Relaxed surfaces of PdInSn2 (P4/mmm)

Miller indices refer to the conventional cell with roughly a = 4.5 Å, c = 4.5 Å. A slab's termination, or an adsorbate's site, needn't be the most stable one. Unless it was free, the lattice is the bulk crystal's, which may come from another functional.

A (201) slab (14 In, 14 Pd and 28 Sn atoms), relaxed in r2SCAN+rVV10 with the first 20 atoms held:
56
Lattice="4.4966 0 0 0 19.5836 0 0 0 28.3206" pbc="T T F"
Pd 0 1.798 12.163
In 2.248 6.694 12.163
Pd 0 11.59 12.163
In 2.248 16.486 12.163
Sn 2.248 3.73 13.162
Sn 0 8.626 13.162
Sn 2.248 13.522 13.162
Sn 0 18.418 13.162
In 2.248 0.766 14.16
Pd 0 5.662 14.16
In 2.248 10.558 14.16
Pd 0 15.454 14.16
Sn 0 2.698 15.159
Sn 2.248 7.594 15.159
Sn 0 12.489 15.159
Sn 2.248 17.385 15.159
In 2.248 4.629 16.158
Pd 0 9.525 16.158
In 2.248 14.421 16.158
Pd 0 19.317 16.158
In 2.248 18.62 6.356
Sn 2.248 2.47 7.713
Sn 2.248 15.931 7.727
Sn 0 0.095 8.128
In 2.248 8.96 8.19
Sn 0 11.187 8.313
Pd 0 14.748 8.675
Sn 2.248 5.08 9.013
In 2.248 13.17 8.959
Sn 0 7.062 9.086
Pd 0 2.438 9.376
Sn 2.248 18.14 9.658
Pd 0 9.354 10.443
In 2.248 1.332 10.695
Pd 0 16.874 10.679
Sn 2.248 10.76 10.872
Sn 0 4.462 11.213
Sn 0 14.206 11.242
Sn 0 6.873 17.021
Sn 2.248 11.037 17.157
Sn 0 15.666 17.608
In 2.248 19.338 17.67
Pd 0 12.851 18.005
Sn 2.248 2.655 18.32
Pd 0 18.077 18.703
Sn 0 10.183 19.022
In 2.248 8.13 19.354
In 2.248 13.713 19.358
Pd 0 6.45 19.637
Sn 2.248 16.856 19.747
Pd 0 3.408 19.806
Sn 0 0.792 20.087
Sn 2.248 5.088 20.071
Sn 2.248 19.267 21.664
In 2.248 2.713 22.079
Sn 0 5.047 22.166

A (201) slab (7 In, 7 Pd and 14 Sn atoms), relaxed in r2SCAN+rVV10 with the first 12 atoms held:
28
Lattice="4.4966 0 0 0 9.7918 0 0 0 27.322" pbc="T T F"
Sn 0 4.763 11.164
Sn 2.248 9.659 11.164
Pd 0 1.798 12.163
In 2.248 6.694 12.163
Sn 2.248 3.73 13.162
Sn 0 8.626 13.162
In 2.248 0.766 14.16
Pd 0 5.662 14.16
Sn 0 2.698 15.159
Sn 2.248 7.594 15.159
In 2.248 4.629 16.158
Pd 0 9.525 16.158
Sn 2.248 4.754 6.994
In 2.248 0.664 7.454
Sn 0 2.928 7.92
Sn 0 8.407 8.011
Pd 0 5.616 8.534
Sn 2.248 6.872 9.263
Pd 0 0.799 9.635
In 2.248 2.653 10.17
Sn 2.248 0.643 17.332
Pd 0 1.979 18.046
Sn 0 4.679 18.082
In 2.248 7.541 18.155
Sn 0 9.438 19.391
In 2.248 2.923 19.451
Pd 0 6.779 19.57
Sn 2.248 5.643 20.628

A (101) slab (10 In, 10 Pd and 20 Sn atoms), relaxed in r2SCAN+rVV10 with the first 20 atoms held:
40
Lattice="4.4966 0 0 0 12.5116 0 0 0 29.9708" pbc="T T F"
Sn 0 2.919 11.859
Pd 0 6.047 11.859
Sn 0 9.175 11.859
Pd 0 12.303 11.859
Sn 2.248 1.303 13.422
In 2.248 4.431 13.422
Sn 2.248 7.559 13.422
In 2.248 10.687 13.422
Pd 0 2.815 14.985
Sn 0 5.943 14.985
Pd 0 9.071 14.985
Sn 0 12.199 14.985
In 2.248 1.199 16.548
Sn 2.248 4.327 16.548
In 2.248 7.455 16.548
Sn 2.248 10.583 16.548
Sn 0 2.711 18.112
Pd 0 5.839 18.112
Sn 0 8.966 18.112
Pd 0 12.094 18.112
In 2.248 10.468 6.629
Sn 2.248 7.533 7.445
Sn 0 11.862 8.043
Sn 0 5.388 8.116
Sn 2.248 2.982 9.225
Pd 0 7.671 9.535
Pd 0 1.468 9.611
Sn 2.248 9.46 9.641
In 2.248 5.965 10.346
In 2.248 12.4 10.279
In 2.248 0.096 19.6
In 2.248 5.747 19.675
Sn 2.248 8.622 20.282
Pd 0 4.204 20.378
Sn 2.248 2.707 20.722
Sn 0 11.074 20.683
Pd 0 8.804 21.978
Sn 0 6.209 22.185
Sn 2.248 4.469 22.999
In 2.248 8.815 23.471

A (001) slab (8 In, 8 Pd and 16 Sn atoms), relaxed in r2SCAN+rVV10 with the first 20 atoms held:
32
Lattice="6.3592 0 0 0 6.3592 0 0 0 31.7365" pbc="T T F"
Sn 1.59 1.59 11.519
Sn 4.769 1.59 11.519
Sn 1.59 4.769 11.519
Sn 4.769 4.769 11.519
Pd 0 0 13.694
In 3.18 0 13.694
In 0 3.18 13.694
Pd 3.18 3.18 13.694
Sn 1.59 1.59 15.868
Sn 4.769 1.59 15.868
Sn 1.59 4.769 15.868
Sn 4.769 4.769 15.868
Pd 0 0 18.043
In 3.18 0 18.043
In 0 3.18 18.043
Pd 3.18 3.18 18.043
Sn 1.59 1.59 20.217
Sn 4.769 1.59 20.217
Sn 1.59 4.769 20.217
Sn 4.769 4.769 20.217
Sn 4.769 1.59 8.17
Sn 4.769 4.769 8.17
In 2.145 0 8.409
In 1.034 3.18 8.409
Pd 6.271 0 9.881
Pd 3.268 3.18 9.881
Pd 0.088 0 21.856
Pd 3.091 3.18 21.856
In 4.214 0 23.328
In 5.325 3.18 23.328
Sn 1.59 1.59 23.567
Sn 1.59 4.769 23.567

A (102) slab (7 In, 7 Pd and 14 Sn atoms), relaxed in r2SCAN+rVV10 with the first 12 atoms held:
28
Lattice="4.4966 0 0 0 9.9897 0 0 0 27.0648" pbc="T T F"
Sn 0 4.864 11.085
In 2.248 9.859 11.085
Sn 2.248 2.84 12.064
Pd 0 7.835 12.064
Sn 0 0.816 13.043
In 2.248 5.811 13.043
Pd 0 3.787 14.022
Sn 2.248 8.782 14.022
In 2.248 1.763 15.001
Sn 0 6.758 15.001
Sn 2.248 4.734 15.979
Pd 0 9.728 15.979
Sn 0 1.854 6.831
Sn 2.248 9.83 7.454
In 2.248 5.28 7.846
Sn 0 7.998 8.499
Pd 0 3.832 8.602
In 2.248 2.394 9.162
Pd 0 0.631 9.367
Sn 2.248 7.036 10.391
Sn 2.248 9.935 17.452
Sn 0 3.838 17.974
In 2.248 6.964 17.954
Pd 0 1.175 18.456
Pd 0 6.105 19.339
Sn 0 8.721 19.387
In 2.248 2.289 19.49
Sn 2.248 5.053 20.415
